Relaxed point defects in K3BiO (P21/m)

Each is one defect in a periodic cell, named by the atoms that it adds and removes. Nearby atoms may have rearranged, and its site needn't be the most stable one. Unless it was free, the lattice is the bulk crystal's, which may come from another functional.

One interstitial H atom (Bi12HK36O12, charge -1), loosely relaxed in r2SCAN+rVV10:
61
Lattice="-10.1878 0 0.0402 3.5762 0 10.0811 0 18.3058 0" pbc="T T T"
Bi -2.823 1.503 0.04
Bi -8.069 4.703 0.122
K -5.455 13.707 0.908
O -2.943 12.22 1.008
O -3.052 15.254 0.971
K -5.964 7.344 1.168
K -0.802 10.563 1.246
K -6.324 1.96 1.318
K -0.964 16.941 1.31
H -8.876 2.842 1.491
O -6.579 4.732 1.546
K -0.951 4.176 1.857
K -8.813 13.735 1.87
K -4.486 17.193 2.015
K -4.207 10.285 2.19
K 0.948 7.829 2.734
K -4.663 4.53 3.126
K 0.908 0.995 3.199
K -2.221 13.715 3.265
O -6.79 13.704 3.377
K -2.422 7.646 3.662
K -7.482 10.976 3.718
K -2.571 1.267 3.845
K -7.507 16.365 3.829
K -8.099 4.408 3.934
O -0.322 5.95 4.01
O -0.526 2.91 4.29
Bi -5.874 7.605 4.942
Bi -5.444 13.683 4.922
Bi -0.742 10.628 4.974
Bi -0.783 16.604 5.037
Bi -5.927 1.524 5.168
Bi -1.246 4.577 5.266
O -6.303 12.157 6.021
K 1.428 13.678 5.954
O -6.296 15.196 6.05
K 0.95 7.181 6.211
K -4.174 10.489 6.292
K -4.187 16.867 6.336
K 0.819 1.92 6.487
K -4.516 4.61 6.823
O 0.132 4.617 6.782
K -1.939 13.588 6.924
K -7.627 10.223 7.139
K -7.49 17.17 7.312
K -2.196 7.988 7.821
K -2.516 1.192 7.953
K -5.538 13.678 8.31
K 2.069 4.61 8.398
O 0.094 13.681 8.41
K -5.672 7.782 8.744
K -0.658 16.409 8.739
K -0.54 10.994 8.831
O -3.726 3.17 9.028
O -3.565 6.183 8.987
K -5.848 1.495 9.202
K -1.271 4.596 9.223
Bi 1.082 7.671 10.043
Bi -4.008 10.752 10.01
Bi 1.436 13.755 9.957
Bi -4.155 16.679 10.051

One interstitial H atom (Bi24HK72O24, charge +1), relaxed in r2SCAN+rVV10:
121
Lattice="-13.4936 0 5.1008 0.2703 0 15.1418 0 18.3058 0" pbc="T T T"
K -0.866 16.914 1.235
K -0.859 10.513 1.259
K -1.115 4.615 1.737
K -4.308 10.264 2.123
K -4.355 17.128 2.118
K -4.732 4.62 3.196
K -2.224 13.626 3.271
O -6.748 13.726 3.405
K -2.461 1.449 3.629
K -2.431 7.782 3.768
K -7.45 11.03 3.8
K -7.48 16.399 3.804
H 0.031 15.503 3.874
O -0.342 3.041 4.026
O -0.336 6.086 4.017
O -10.515 3.046 4.05
K -8.075 4.578 4.12
O -10.524 6.078 4.058
Bi -0.718 10.736 5.026
Bi -5.419 13.729 4.962
Bi -0.798 16.725 5.012
Bi -5.798 1.525 5.057
Bi -1.194 4.572 5.135
Bi -5.882 7.584 5.064
Bi -10.903 10.703 5.068
Bi -10.93 16.76 5.107
Bi -11.376 4.559 5.17
K -8.726 13.715 6.021
O -6.269 12.204 6.066
O -6.296 15.235 6.08
K -9.292 1.893 6.32
K -9.335 7.26 6.328
K -4.17 10.523 6.318
K -4.23 16.877 6.362
O -10.03 4.557 6.717
K -4.436 4.591 6.819
K -12.058 13.682 6.926
K -1.951 13.62 7.023
K -7.598 10.282 7.206
K -7.629 17.155 7.218
K -12.456 1.231 7.878
K -2.343 1.214 7.982
K -12.49 8.015 7.988
K -2.323 8.012 7.951
K -8.042 4.595 8.271
K -5.523 13.693 8.354
O 0.139 13.746 8.423
O -10.081 13.745 8.487
K -5.756 1.382 8.832
K -5.746 7.78 8.831
K -0.541 11.01 8.835
K -10.753 11.031 8.867
K -10.735 16.434 8.876
K -0.546 16.401 8.876
O -3.674 3.072 9.103
K -1.206 4.591 9.148
O -3.65 6.099 9.096
K -11.376 4.602 9.176
Bi -8.731 13.731 10.028
Bi -4 16.731 10.046
Bi -9.191 1.529 10.097
Bi -9.189 7.585 10.129
Bi -4.017 10.726 10.07
Bi -4.514 4.595 10.221
O -9.58 12.21 11.138
K -12.016 13.693 11.078
K -1.83 13.706 11.053
O -9.592 15.245 11.145
K -2.457 1.9 11.369
K -12.571 1.954 11.38
K -12.656 7.274 11.394
K -2.453 7.274 11.358
K -7.467 10.53 11.388
K -7.449 16.904 11.378
O -13.338 4.58 11.779
O -3.157 4.582 11.755
K -7.736 4.568 11.871
K -5.178 13.706 11.951
K -0.714 10.289 12.237
K -10.883 10.276 12.285
K -0.725 17.142 12.252
K -10.806 17.156 12.385
K -5.611 1.147 13.008
K -5.617 7.989 13
K -11.345 4.624 13.33
K -1.157 4.603 13.284
K -8.779 13.706 13.419
O -3.189 13.732 13.499
K -9.044 1.4 13.878
K -9.046 7.767 13.894
K -3.886 11.031 13.868
K -3.882 16.403 13.869
O -6.945 3.053 14.144
O -6.953 6.083 14.148
K -4.499 4.574 14.21
Bi -1.833 13.715 15.035
Bi -12.512 1.52 15.116
Bi -2.287 1.542 15.121
Bi -2.312 7.585 15.149
Bi -7.334 10.703 15.146
Bi -12.013 13.722 15.076
Bi -7.348 16.744 15.144
Bi -12.496 7.59 15.192
Bi -7.808 4.566 15.261
O -2.691 12.193 16.143
K -5.144 13.705 16.077
O -12.876 12.205 16.184
O -12.869 15.235 16.201
O -2.674 15.225 16.177
K -5.75 1.894 16.414
K -5.778 7.263 16.411
K -10.774 10.526 16.458
K -10.771 16.911 16.487
O -6.466 4.565 16.809
K -11.045 4.568 16.922
K -8.487 13.695 17.021
K -8.896 1.141 18.061
K -8.923 8.003 18.067
K -12.095 13.712 18.47
K -12.348 1.387 18.893
K -12.348 7.764 18.939

One interstitial H atom (Bi24HK72O24, atomic moments summing to 0.6 μB), relaxed in r2SCAN+rVV10:
121
Lattice="-13.4936 0 5.1008 0.2703 0 15.1418 0 18.3058 0" pbc="T T T"
K -0.844 10.539 1.256
K -0.908 16.932 1.29
K -1.1 4.609 1.743
K -4.291 10.301 2.141
K -4.349 17.106 2.211
K -4.71 4.536 3.134
O -6.695 13.748 3.327
K -2.18 13.721 3.27
K -2.4 7.761 3.706
K -7.449 11.083 3.697
K -2.477 1.411 3.751
K -7.516 16.359 3.871
O -0.353 3.083 4.016
O -0.291 6.119 4.024
O -10.517 3.038 4.063
K -8.066 4.549 4.102
O -10.518 6.071 4.07
Bi -5.378 13.74 4.9
Bi -5.843 7.517 5.009
Bi -10.912 10.709 5.042
Bi -0.682 10.716 5.01
Bi -5.893 1.507 5.082
Bi -1.186 4.616 5.13
Bi -10.957 16.757 5.107
Bi -0.859 16.787 5.068
Bi -11.371 4.551 5.183
O -6.132 12.092 5.877
O -6.333 15.134 6.106
K -9.334 1.852 6.345
K -9.325 7.229 6.325
K -4.097 10.451 6.284
K -8.676 13.554 6.279
K -4.257 16.84 6.42
O -10.023 4.557 6.726
K -4.413 4.543 6.788
K -1.942 13.695 6.934
K -7.556 10.187 6.999
K -12.098 13.777 6.954
K -7.69 17.008 7.309
K -2.365 1.116 7.907
K -12.541 1.174 7.948
K -2.233 7.957 7.965
K -12.416 8.09 8.062
K -8.005 4.538 8.236
K -5.704 13.403 8.31
O 0.061 13.754 8.464
O -10.251 13.932 8.608
H -7.954 12.013 8.688
K -5.782 1.36 8.825
K -5.71 7.764 8.773
K -0.499 11.033 8.804
K -10.556 11.162 8.841
K -0.644 16.412 8.864
K -10.872 16.515 9.005
O -3.663 3.038 9.073
O -3.634 6.072 9.069
K -1.203 4.549 9.153
K -11.368 4.581 9.182
Bi -9.137 7.534 10.136
Bi -3.879 10.622 10.109
Bi -8.794 13.865 10.061
Bi -4.059 16.739 10.128
Bi -9.219 1.58 10.15
Bi -4.507 4.565 10.183
K -7.478 10.666 11.021
K -1.829 13.703 11.036
K -12.041 13.777 11.068
O -9.605 12.335 11.212
K -2.467 1.873 11.341
O -9.726 15.349 11.27
K -12.686 1.897 11.386
K -12.599 7.273 11.415
K -2.469 7.259 11.377
K -7.554 16.905 11.463
O -3.166 4.554 11.733
O -13.348 4.59 11.79
K -7.724 4.552 11.862
K -5.177 13.692 11.874
K -0.673 10.285 12.235
K -10.795 10.355 12.279
K -0.742 17.136 12.282
K -10.998 17.218 12.409
K -5.755 8.06 12.896
K -5.615 1.149 12.983
K -11.338 4.542 13.314
K -1.169 4.555 13.273
K -8.812 13.783 13.397
O -3.232 13.728 13.491
K -9.057 1.388 13.897
K -9.065 7.77 13.859
K -3.887 11.021 13.861
K -3.924 16.416 13.903
O -6.952 3.059 14.13
O -6.964 6.093 14.13
K -4.516 4.601 14.183
Bi -1.852 13.729 15.008
Bi -2.303 7.595 15.124
Bi -7.359 10.73 15.089
Bi -12.039 13.758 15.067
Bi -12.516 1.548 15.187
Bi -2.316 1.571 15.154
Bi -7.818 4.573 15.244
Bi -12.469 7.562 15.205
Bi -7.349 16.803 15.228
K -5.146 13.728 16.028
O -2.681 12.204 16.134
O -2.698 15.236 16.146
O -12.851 12.221 16.19
O -12.892 15.253 16.216
K -5.779 1.87 16.397
K -5.754 7.262 16.366
K -10.765 10.544 16.445
K -10.805 16.931 16.495
O -6.471 4.569 16.788
K -11.043 4.55 16.936
K -8.489 13.764 17.023
K -8.928 7.979 18.042
K -8.905 1.112 18.087
K -12.078 13.728 18.48
K -12.366 1.384 18.942
K -12.348 7.754 18.97
